Relaxed structures from a DFT study of Pt on Ga's site in Ga2O3 (C2/m)

They can include metastable forms and reference structures, such as a clean host or a free molecule. Learned potentials proposed many of the starting structures, and made any amorphous part.

A periodic cell (Ga67O102Pt, charge -1), relaxed in DD-r2SCAN (26.5% exact exchange):
170
Lattice="-3.3153 -4.5262 -11.2031 -1.3831 -12.0698 5.6015 -10.7797 6.0349 -5.6015" pbc="T T T"
Ga -13.413 1.496 -15.165
O -12.955 -4.524 -13.396
O -12.971 -1.512 -13.391
O -12.967 1.494 -13.398
Ga -10.101 -3.026 -12.841
Ga -10.113 -0.015 -12.84
O -9.098 -4.526 -12.582
O -9.121 -1.519 -12.562
Ga -13.284 -6.038 -12.25
Ga -13.32 -3.017 -12.241
Ga -13.333 -0.008 -12.243
O -11.417 -6.032 -11.574
O -5.318 -4.524 -11.602
O -11.444 -3.008 -11.571
O -11.453 -0.013 -11.562
O -13.428 -7.544 -10.867
O -7.36 -6.031 -10.888
O -13.474 -4.514 -10.857
O -7.366 -3.042 -10.837
Ga -11.582 -10.561 -10.168
Ga -11.559 -7.527 -10.165
Ga -5.496 -6.033 -10.18
Ga -11.601 -4.504 -10.181
Ga -5.453 -3.004 -10.198
Ga -11.602 -1.503 -10.167
Ga -11.622 1.497 -10.163
O -3.59 -6.058 -9.877
O -9.726 -4.492 -9.893
O -9.66 -7.488 -9.797
O -9.712 -1.507 -9.839
O -9.762 1.471 -9.8
Ga -8.712 -0.003 -9.553
Ga -8.71 -9.026 -9.515
Ga -8.663 -5.962 -9.55
Ga -8.703 -3.015 -9.546
O -5.654 -4.496 -9.079
O -11.931 -12.067 -9.008
O -11.935 -9.053 -9.034
O -5.855 -7.547 -9.028
O -11.971 -6.01 -9.044
O -11.96 -3.003 -9.014
O -5.794 -1.527 -9.01
O -11.985 -0.005 -9.007
O -11.935 3.022 -9.015
O -7.856 -5.486 -8.051
O -8.27 -12.081 -7.762
O -8.286 -9.139 -7.751
O -8.251 -2.871 -7.795
O -8.253 0.049 -7.789
Ga -11.504 -9.075 -7.262
Ga -5.441 -7.548 -7.258
Ga -11.502 -5.993 -7.287
Ga -5.455 -4.543 -7.285
Ga -11.468 -2.995 -7.261
Ga -11.5 0.018 -7.255
Ga -11.479 3.025 -7.254
Ga -5.4 -10.574 -7.242
Ga -5.387 -1.526 -7.242
O -10.588 -7.529 -7.058
O -4.392 -12.077 -6.987
O -4.432 -9.05 -6.976
O -4.449 -6.044 -6.966
O -10.473 -4.508 -7.015
O -4.422 -3.043 -6.956
O -10.508 -1.478 -6.958
O -10.504 1.515 -6.954
O -10.483 4.528 -6.987
O -10.524 -10.577 -6.935
Ga -8.552 -4.45 -6.706
Ga -8.601 -13.597 -6.616
Ga -8.618 -10.599 -6.553
Pt -8.641 -7.523 -6.591
Ga -2.536 -3.031 -6.645
Ga -8.602 -1.445 -6.628
Ga -8.599 1.529 -6.623
O -6.696 -13.602 -5.966
O -12.823 -9.068 -5.961
O -12.803 -6.019 -5.97
O -6.69 -10.622 -5.938
O -6.726 -7.562 -5.925
O -6.69 -4.47 -5.915
O -6.711 -1.473 -5.947
O -6.71 1.515 -5.935
O -8.758 -5.938 -5.282
O -8.76 -2.983 -5.254
O -8.752 -12.183 -5.216
O -2.705 -7.543 -5.246
O -2.704 -4.531 -5.243
O -2.669 -1.512 -5.245
O -8.765 0.017 -5.236
O -8.755 3.012 -5.227
O -8.725 -9.524 -4.954
Ga -12.958 -7.557 -4.581
Ga -6.891 -6.025 -4.565
Ga -6.885 -3.006 -4.567
Ga -6.878 0.007 -4.554
Ga -6.855 -12.092 -4.548
Ga -6.922 -9.11 -4.506
Ga -6.886 3.019 -4.549
O -4.93 -15.074 -4.284
O -4.945 -12.094 -4.253
O -11.047 -7.567 -4.276
O -11.067 -4.532 -4.261
O -5.003 -9.048 -4.231
O -5.004 -6.034 -4.222
O -4.991 -2.999 -4.216
O -11.078 -1.516 -4.241
O -4.984 0.016 -4.22
O -11.083 1.498 -4.238
Ga -3.951 -13.582 -3.956
Ga -4.021 -10.559 -3.953
Ga -10.081 -6.045 -3.976
Ga -10.082 -3.024 -3.968
Ga -3.996 -1.495 -3.958
Ga -10.099 -0.007 -3.951
Ga -10.09 3 -3.951
Ga -10.124 -9.106 -3.915
Ga -4.019 -7.544 -3.944
Ga -4.026 -4.519 -3.947
O -7.26 -7.546 -3.409
O -7.237 -4.521 -3.405
O -7.231 -1.502 -3.409
O -7.235 1.51 -3.401
O -7.075 -10.637 -3.339
O -3.536 -13.592 -2.185
O -3.568 -10.561 -2.186
O -9.657 -9.04 -2.156
O -3.567 -7.54 -2.179
O -9.63 -6.035 -2.209
O -3.569 -4.525 -2.182
O -9.623 -3.019 -2.207
O -3.539 -1.508 -2.203
O -3.547 1.512 -2.184
Ga -6.786 -7.55 -1.651
Ga -6.77 -4.526 -1.651
Ga -6.768 -1.507 -1.65
Ga -6.731 -10.587 -1.581
O -5.799 -6.042 -1.365
O -11.849 -4.529 -1.397
O -5.792 -3.017 -1.355
O -5.766 -12.106 -1.305
O -5.789 -9.044 -1.333
Ga -9.96 -4.523 -1.05
Ga -3.884 -12.08 -1.037
Ga -3.895 -9.049 -1.031
Ga -9.978 -7.532 -1.032
Ga -3.911 -6.031 -1.023
Ga -3.896 -3.007 -1.037
Ga -3.882 -0.004 -1.041
O -2.019 -9.048 -0.365
O -8.103 -7.541 -0.351
O -2.038 -6.029 -0.352
O -8.09 -4.522 -0.359
O -2.022 -3.025 -0.363
O -10.139 -6.042 0.346
O -4.06 -10.552 0.365
O -4.067 -7.54 0.376
O -4.078 -4.523 0.374
Ga -2.184 -10.559 1.028
Ga -2.194 -7.544 1.042
Ga -2.2 -4.53 1.04
O -6.374 -9.039 1.379
O -6.375 -6.017 1.367
Ga -5.383 -10.544 1.66
Ga -5.392 -7.524 1.678
O -2.51 -12.078 2.166
O -2.527 -9.058 2.186
O -2.534 -6.041 2.195
Ga -2.064 -12.067 3.928
Ga -2.063 -9.058 3.947

A periodic cell (Ga67O102Pt, charge +1), relaxed in r2SCAN:
170
Lattice="-3.3555 -4.5596 -11.2827 -1.3864 -12.1589 5.6413 -10.8701 6.0794 -5.6413" pbc="T T T"
Ga -13.529 1.517 -15.26
O -13.056 -4.559 -13.488
O -13.062 -1.519 -13.488
O -13.056 1.52 -13.488
Ga -10.181 -3.044 -12.946
Ga -10.183 -0.012 -12.947
O -9.192 -4.564 -12.652
O -9.184 -1.526 -12.659
Ga -13.411 -6.077 -12.33
Ga -13.402 -3.04 -12.331
Ga -13.402 0.002 -12.33
O -11.519 -6.081 -11.637
O -5.395 -4.565 -11.638
O -11.515 -3.04 -11.639
O -11.516 0.001 -11.641
O -13.582 -7.6 -10.924
O -7.452 -6.083 -10.924
O -13.574 -4.558 -10.929
O -7.446 -3.043 -10.928
O -13.568 -1.518 -10.928
Ga -11.69 -10.644 -10.239
Ga -11.7 -7.597 -10.236
Ga -5.561 -6.079 -10.242
Ga -11.687 -4.553 -10.243
Ga -5.561 -3.046 -10.232
Ga -11.682 -1.517 -10.236
Ga -11.687 1.518 -10.237
O -9.785 -7.6 -9.888
O -3.654 -6.082 -9.904
O -9.775 -4.557 -9.892
O -9.773 -1.517 -9.908
O -9.77 1.519 -9.917
Ga -8.795 -9.118 -9.639
Ga -8.795 -6.082 -9.64
Ga -8.78 -3.034 -9.625
Ga -8.782 -0.001 -9.615
O -12.039 -12.16 -9.077
O -12.051 -9.125 -9.085
O -5.935 -7.6 -9.085
O -12.052 -6.071 -9.086
O -5.926 -4.567 -9.073
O -12.04 -3.036 -9.078
O -5.916 -1.524 -9.076
O -12.037 0.003 -9.078
O -12.024 3.042 -9.082
O -8.306 -12.177 -7.853
O -8.308 -3.02 -7.851
O -8.325 -9.146 -7.837
O -8.327 -6.052 -7.837
O -8.31 0.012 -7.845
Ga -5.443 -13.679 -7.304
Ga -5.443 -10.641 -7.304
Ga -11.596 -9.15 -7.317
Ga -5.405 -7.599 -7.341
Ga -11.598 -6.047 -7.318
Ga -5.446 -4.559 -7.303
Ga -11.577 -3.026 -7.305
Ga -5.448 -1.521 -7.303
Ga -11.573 0.006 -7.303
Ga -11.575 3.042 -7.303
O -10.615 -7.598 -7.076
O -4.452 -12.159 -7.015
O -10.574 -10.646 -7.017
O -4.449 -9.121 -7.011
O -4.449 -6.077 -7.01
O -10.578 -4.549 -7.016
O -4.455 -3.041 -7.014
O -10.577 -1.512 -7.017
O -10.577 1.526 -7.018
O -10.576 4.561 -7.027
Ga -8.662 -13.701 -6.693
Ga -8.669 -10.703 -6.682
Ga -8.674 -4.495 -6.681
Ga -2.545 -3.04 -6.69
Ga -8.669 -1.497 -6.687
Ga -8.67 1.525 -6.681
Pt -8.669 -7.598 -6.605
O -6.779 -13.681 -5.998
O -6.78 -10.633 -5.993
O -12.907 -9.119 -6.002
O -6.761 -7.598 -6.008
O -12.908 -6.079 -6.001
O -6.782 -4.565 -5.992
O -6.783 -1.519 -5.996
O -6.782 1.522 -5.994
O -8.832 -12.159 -5.282
O -8.83 -9.132 -5.28
O -8.832 -6.064 -5.28
O -2.702 -4.557 -5.285
O -8.837 -3.038 -5.28
O -2.708 -1.521 -5.283
O -8.837 0.004 -5.282
O -8.835 3.043 -5.284
Ga -6.938 -12.174 -4.591
Ga -6.902 -9.151 -4.554
Ga -13.082 -7.598 -4.6
Ga -6.904 -6.048 -4.555
Ga -6.941 -3.026 -4.591
Ga -6.948 0.004 -4.589
Ga -6.944 3.038 -4.591
O -5.04 -15.203 -4.264
O -5.034 -12.158 -4.262
O -5.014 -9.12 -4.266
O -11.151 -7.597 -4.309
O -5.015 -6.082 -4.266
O -11.16 -4.553 -4.275
O -5.035 -3.043 -4.261
O -11.167 -1.514 -4.264
O -5.038 -0.002 -4.266
O -11.169 1.524 -4.261
Ga -4.047 -13.683 -3.976
Ga -4.026 -10.648 -3.976
Ga -10.199 -9.118 -3.952
Ga -4.016 -7.601 -3.973
Ga -10.202 -6.074 -3.952
Ga -4.028 -4.554 -3.976
Ga -10.174 -3.03 -3.971
Ga -4.045 -1.52 -3.979
Ga -10.173 0.005 -3.976
Ga -10.169 3.04 -3.98
O -7.286 -7.599 -3.453
O -7.307 -10.648 -3.43
O -7.307 -4.551 -3.43
O -7.302 -1.518 -3.434
O -7.301 1.521 -3.433
O -3.575 -13.68 -2.204
O -3.568 -10.642 -2.202
O -9.694 -9.111 -2.202
O -3.567 -7.601 -2.201
O -9.695 -6.079 -2.202
O -3.57 -4.562 -2.203
O -9.701 -3.04 -2.202
O -3.571 -1.524 -2.207
O -3.566 1.508 -2.21
Ga -6.833 -10.643 -1.652
Ga -6.833 -7.6 -1.664
Ga -6.833 -4.556 -1.653
Ga -6.833 -1.52 -1.662
O -5.84 -12.161 -1.376
O -5.838 -9.12 -1.389
O -5.84 -6.079 -1.383
O -11.965 -4.561 -1.378
O -5.839 -3.039 -1.368
Ga -3.926 -3.042 -1.052
Ga -3.926 -0.007 -1.052
Ga -3.932 -12.161 -1.047
Ga -3.927 -9.121 -1.046
Ga -10.058 -7.596 -1.033
Ga -3.927 -6.082 -1.048
Ga -10.059 -4.556 -1.04
O -2.038 -9.118 -0.356
O -8.164 -7.597 -0.358
O -2.038 -6.076 -0.355
O -8.167 -4.56 -0.352
O -2.04 -3.04 -0.358
O -4.094 -10.64 0.356
O -4.094 -7.599 0.354
O -10.225 -6.082 0.357
O -4.098 -4.56 0.358
Ga -2.209 -10.634 1.046
Ga -2.207 -7.597 1.049
Ga -2.205 -4.563 1.04
O -6.421 -9.123 1.371
O -6.421 -6.082 1.387
Ga -5.429 -10.643 1.66
Ga -5.427 -7.607 1.656
O -2.541 -12.159 2.201
O -2.556 -9.118 2.205
O -2.57 -6.075 2.209
Ga -2.092 -12.158 3.98

A periodic cell (Ga67O102Pt, net moment 1 μB), relaxed in r2SCAN:
170
Lattice="-3.3555 -4.5596 -11.2827 -1.3864 -12.1589 5.6413 -10.8701 6.0794 -5.6413" pbc="T T T"
Ga -13.526 1.513 -15.263
O -13.06 -4.559 -13.492
O -13.07 -1.52 -13.488
O -13.059 1.515 -13.489
Ga -10.189 -3.045 -12.941
Ga -10.193 -0.011 -12.94
O -9.189 -4.562 -12.67
O -9.196 -1.528 -12.655
Ga -13.408 -6.082 -12.337
Ga -13.42 -3.04 -12.334
Ga -13.42 -0.002 -12.331
O -5.385 -4.56 -11.652
O -11.521 -6.079 -11.649
O -11.534 -3.033 -11.648
O -11.534 -0.005 -11.641
O -13.567 -7.602 -10.935
O -7.445 -6.073 -10.949
O -13.585 -4.554 -10.934
O -7.445 -3.048 -10.925
O -13.589 -1.519 -10.928
Ga -11.701 -4.543 -10.25
Ga -11.686 -10.642 -10.24
Ga -11.681 -7.591 -10.238
Ga -5.561 -6.076 -10.242
Ga -5.542 -3.04 -10.244
Ga -11.7 -1.514 -10.237
Ga -11.704 1.514 -10.234
O -9.767 -7.574 -9.885
O -3.648 -6.086 -9.916
O -9.8 -4.529 -9.945
O -9.793 -1.513 -9.91
O -9.81 1.499 -9.889
Ga -8.792 -9.106 -9.612
Ga -8.783 -6.035 -9.645
Ga -8.789 -3.027 -9.629
Ga -8.789 -0.004 -9.615
O -12.041 -12.159 -9.074
O -12.049 -9.123 -9.093
O -5.925 -7.601 -9.087
O -12.065 -6.062 -9.1
O -5.867 -4.55 -9.095
O -12.061 -3.029 -9.08
O -5.891 -1.531 -9.075
O -12.071 0 -9.074
O -12.034 3.044 -9.08
O -8.175 -5.846 -7.95
O -8.309 -2.968 -7.861
O -8.321 -12.174 -7.833
O -8.319 -9.19 -7.832
O -8.315 0.025 -7.844
Ga -5.448 -10.648 -7.299
Ga -11.594 -9.142 -7.318
Ga -5.441 -7.601 -7.326
Ga -11.595 -6.042 -7.331
Ga -5.456 -4.561 -7.312
Ga -11.578 -3.021 -7.311
Ga -5.44 -1.526 -7.301
Ga -11.585 0.011 -7.306
Ga -11.577 3.044 -7.304
O -10.638 -7.59 -7.102
O -4.444 -12.164 -7.026
O -10.592 -10.649 -7.003
O -4.46 -9.121 -7.021
O -4.462 -6.081 -7.017
O -10.577 -4.541 -7.038
O -4.449 -3.046 -7.014
O -10.586 -1.503 -7.019
O -10.586 1.525 -7.012
O -10.575 4.56 -7.028
Ga -8.668 -13.697 -6.679
Ga -8.654 -4.488 -6.723
Ga -2.545 -3.043 -6.69
Ga -8.672 -1.484 -6.687
Ga -8.673 1.528 -6.673
Ga -8.679 -10.689 -6.637
Pt -8.674 -7.589 -6.629
O -6.768 -13.692 -5.999
O -6.76 -10.672 -5.981
O -12.912 -9.125 -6.001
O -6.757 -7.608 -5.981
O -12.904 -6.073 -6.004
O -6.763 -4.531 -5.982
O -6.775 -1.504 -5.996
O -6.776 1.522 -5.984
O -8.832 -12.207 -5.267
O -8.826 -6.015 -5.294
O -2.714 -4.558 -5.284
O -8.834 -3.021 -5.294
O -2.698 -1.52 -5.284
O -8.838 0.009 -5.28
O -8.835 3.039 -5.273
O -8.812 -9.344 -5.15
Ga -6.925 -12.178 -4.585
Ga -13.065 -7.604 -4.604
Ga -6.926 -6.058 -4.575
Ga -6.939 -3.028 -4.601
Ga -6.942 0.005 -4.589
Ga -6.945 3.039 -4.585
Ga -6.945 -9.165 -4.543
O -5.015 -15.199 -4.277
O -5.013 -12.171 -4.266
O -5.034 -9.121 -4.258
O -11.137 -7.615 -4.307
O -5.03 -6.078 -4.259
O -11.158 -4.561 -4.279
O -5.031 -3.032 -4.257
O -11.166 -1.522 -4.27
O -5.032 0.006 -4.259
O -11.171 1.518 -4.264
Ga -4.02 -13.686 -3.978
Ga -4.039 -10.643 -3.976
Ga -4.039 -7.602 -3.971
Ga -10.179 -6.083 -3.977
Ga -4.041 -4.553 -3.974
Ga -10.168 -3.039 -3.986
Ga -4.035 -1.513 -3.983
Ga -10.178 -0.001 -3.979
Ga -10.175 3.035 -3.978
Ga -10.195 -9.153 -3.943
O -7.244 -10.684 -3.396
O -7.305 -7.599 -3.44
O -7.302 -4.549 -3.432
O -7.301 -1.517 -3.439
O -7.303 1.52 -3.43
O -3.56 -13.684 -2.203
O -3.575 -10.639 -2.201
O -9.707 -9.115 -2.182
O -3.579 -7.598 -2.198
O -9.698 -6.082 -2.211
O -3.578 -4.559 -2.2
O -9.697 -3.042 -2.215
O -3.562 -1.521 -2.214
O -3.565 1.516 -2.206
Ga -6.836 -7.602 -1.663
Ga -6.827 -4.556 -1.66
Ga -6.83 -1.519 -1.668
Ga -6.811 -10.654 -1.625
O -5.837 -9.116 -1.367
O -5.842 -6.081 -1.38
O -11.955 -4.562 -1.387
O -5.837 -3.037 -1.371
O -5.823 -12.175 -1.35
Ga -10.049 -4.557 -1.051
Ga -3.921 -0.004 -1.054
Ga -3.92 -12.164 -1.046
Ga -3.927 -9.118 -1.042
Ga -10.057 -7.595 -1.036
Ga -3.934 -6.079 -1.04
Ga -3.926 -3.035 -1.05
O -2.038 -9.115 -0.359
O -8.165 -7.598 -0.354
O -2.045 -6.076 -0.354
O -8.16 -4.558 -0.359
O -2.04 -3.041 -0.359
O -4.091 -10.637 0.361
O -4.097 -7.597 0.366
O -10.22 -6.085 0.352
O -4.102 -4.557 0.364
Ga -2.202 -10.636 1.044
Ga -2.211 -4.563 1.045
Ga -2.207 -7.599 1.05
O -6.421 -9.115 1.382
O -6.422 -6.073 1.379
Ga -5.426 -10.633 1.666
Ga -5.43 -7.593 1.676
O -2.534 -12.164 2.195
O -2.553 -9.122 2.205
O -2.56 -6.082 2.209
Ga -2.084 -12.158 3.972
Ga -2.082 -9.123 3.978

A periodic cell (Ga67O102Pt, charge -1), relaxed in r2SCAN:
170
Lattice="-3.3555 -4.5596 -11.2827 -1.3864 -12.1589 5.6413 -10.8701 6.0794 -5.6413" pbc="T T T"
Ga -13.539 1.507 -15.271
O -13.064 -4.557 -13.491
O -13.08 -1.524 -13.485
O -13.077 1.504 -13.493
Ga -10.195 -3.048 -12.935
Ga -10.209 -0.015 -12.934
O -9.185 -4.558 -12.672
O -9.207 -1.53 -12.654
Ga -13.403 -6.082 -12.339
Ga -13.44 -3.04 -12.329
Ga -13.454 -0.008 -12.332
O -11.519 -6.075 -11.654
O -5.374 -4.557 -11.684
O -11.546 -3.031 -11.65
O -11.557 -0.013 -11.642
O -7.432 -6.076 -10.964
O -13.545 -7.599 -10.947
O -13.593 -4.547 -10.936
O -7.436 -3.064 -10.916
Ga -5.549 -6.078 -10.255
Ga -11.702 -4.538 -10.252
Ga -5.505 -3.024 -10.272
Ga -11.685 -10.639 -10.24
Ga -11.661 -7.582 -10.237
Ga -11.704 -1.514 -10.238
Ga -11.726 1.507 -10.235
O -9.812 -4.53 -9.955
O -9.747 -7.542 -9.866
O -3.628 -6.105 -9.948
O -9.799 -1.52 -9.907
O -9.852 1.482 -9.869
Ga -8.791 -9.091 -9.581
Ga -8.737 -6.01 -9.602
Ga -8.782 -3.04 -9.612
Ga -8.793 -0.003 -9.619
O -12.044 -12.156 -9.073
O -12.047 -9.12 -9.098
O -5.921 -7.602 -9.096
O -12.085 -6.056 -9.107
O -5.702 -4.528 -9.148
O -12.072 -3.026 -9.078
O -5.859 -1.538 -9.075
O -12.099 -0.006 -9.072
O -12.05 3.044 -9.08
O -7.899 -5.52 -8.107
O -8.335 -12.169 -7.817
O -8.349 -9.203 -7.805
O -8.315 -2.892 -7.849
O -8.318 0.05 -7.845
Ga -5.453 -10.652 -7.295
Ga -11.603 -9.144 -7.315
Ga -5.495 -7.604 -7.315
Ga -11.599 -6.037 -7.341
Ga -5.511 -4.578 -7.34
Ga -11.565 -3.018 -7.315
Ga -5.438 -1.538 -7.296
Ga -11.598 0.018 -7.31
Ga -11.577 3.046 -7.309
O -10.679 -7.587 -7.11
O -10.561 -4.542 -7.066
O -4.435 -12.165 -7.039
O -10.613 -10.656 -6.987
O -4.478 -9.116 -7.028
O -4.495 -6.09 -7.017
O -4.467 -3.067 -7.008
O -10.598 -1.489 -7.01
O -10.594 1.527 -7.006
O -10.573 4.561 -7.042
Ga -8.626 -4.485 -6.755
Ga -8.676 -13.697 -6.664
Ga -2.567 -3.054 -6.694
Ga -8.678 -1.456 -6.677
Ga -8.673 1.541 -6.673
Ga -8.694 -10.677 -6.599
Pt -8.718 -7.578 -6.64
O -6.754 -13.7 -6.006
O -6.75 -10.698 -5.978
O -12.931 -9.135 -6.002
O -6.792 -7.617 -5.968
O -12.908 -6.064 -6.011
O -6.75 -4.503 -5.952
O -6.77 -1.484 -5.987
O -6.769 1.526 -5.975
O -8.828 -12.272 -5.256
O -2.733 -7.599 -5.285
O -8.834 -5.984 -5.322
O -2.733 -4.565 -5.283
O -8.835 -3.006 -5.293
O -2.699 -1.524 -5.285
O -8.84 0.018 -5.275
O -8.83 3.033 -5.268
O -8.8 -9.594 -4.99
Ga -6.913 -12.181 -4.578
Ga -13.066 -7.613 -4.613
Ga -6.949 -6.068 -4.593
Ga -6.945 -3.026 -4.598
Ga -6.936 0.008 -4.585
Ga -6.944 3.041 -4.581
Ga -6.984 -9.177 -4.535
O -4.971 -15.182 -4.316
O -4.989 -12.182 -4.282
O -5.049 -9.113 -4.261
O -11.141 -7.623 -4.304
O -11.158 -4.566 -4.29
O -11.169 -1.528 -4.269
O -11.173 1.509 -4.266
O -5.048 -6.079 -4.25
O -5.036 -3.021 -4.243
O -5.028 0.016 -4.247
Ga -3.985 -13.681 -3.981
Ga -4.057 -10.635 -3.979
Ga -4.055 -7.599 -3.969
Ga -10.167 -6.091 -4
Ga -4.063 -4.552 -3.972
Ga -10.165 -3.047 -3.994
Ga -4.033 -1.506 -3.983
Ga -10.182 -0.008 -3.977
Ga -10.172 3.021 -3.977
Ga -10.208 -9.171 -3.943
O -7.14 -10.716 -3.363
O -7.328 -7.602 -3.433
O -7.308 -4.553 -3.429
O -7.3 -1.512 -3.433
O -7.305 1.521 -3.426
O -3.557 -13.693 -2.2
O -3.591 -10.638 -2.202
O -9.724 -9.106 -2.173
O -3.589 -7.595 -2.194
O -9.698 -6.08 -2.224
O -3.591 -4.558 -2.197
O -9.691 -3.041 -2.222
O -3.562 -1.519 -2.217
O -3.568 1.523 -2.199
Ga -6.84 -7.605 -1.664
Ga -6.825 -4.56 -1.665
Ga -6.822 -1.517 -1.663
Ga -6.784 -10.666 -1.593
O -5.846 -6.086 -1.376
O -11.942 -4.563 -1.412
O -5.839 -3.039 -1.366
O -5.812 -12.197 -1.316
O -5.835 -9.11 -1.345
Ga -10.039 -4.557 -1.058
Ga -3.915 -12.169 -1.047
Ga -3.927 -9.115 -1.04
Ga -10.057 -7.588 -1.04
Ga -3.943 -6.076 -1.031
Ga -3.928 -3.029 -1.044
Ga -3.914 -0.004 -1.047
O -2.034 -9.115 -0.365
O -8.165 -7.597 -0.351
O -2.054 -6.074 -0.352
O -8.152 -4.556 -0.359
O -2.037 -3.047 -0.364
O -10.218 -6.086 0.346
O -4.092 -10.63 0.364
O -4.098 -7.596 0.376
O -4.11 -4.557 0.374
Ga -2.2 -10.637 1.036
Ga -2.215 -4.564 1.048
Ga -2.209 -7.599 1.05
O -6.421 -9.105 1.391
O -6.422 -6.061 1.38
Ga -5.422 -10.622 1.674
Ga -5.431 -7.58 1.692
O -2.537 -12.166 2.18
O -2.553 -9.125 2.201
O -2.561 -6.085 2.21
Ga -2.075 -12.157 3.952
Ga -2.073 -9.124 3.972
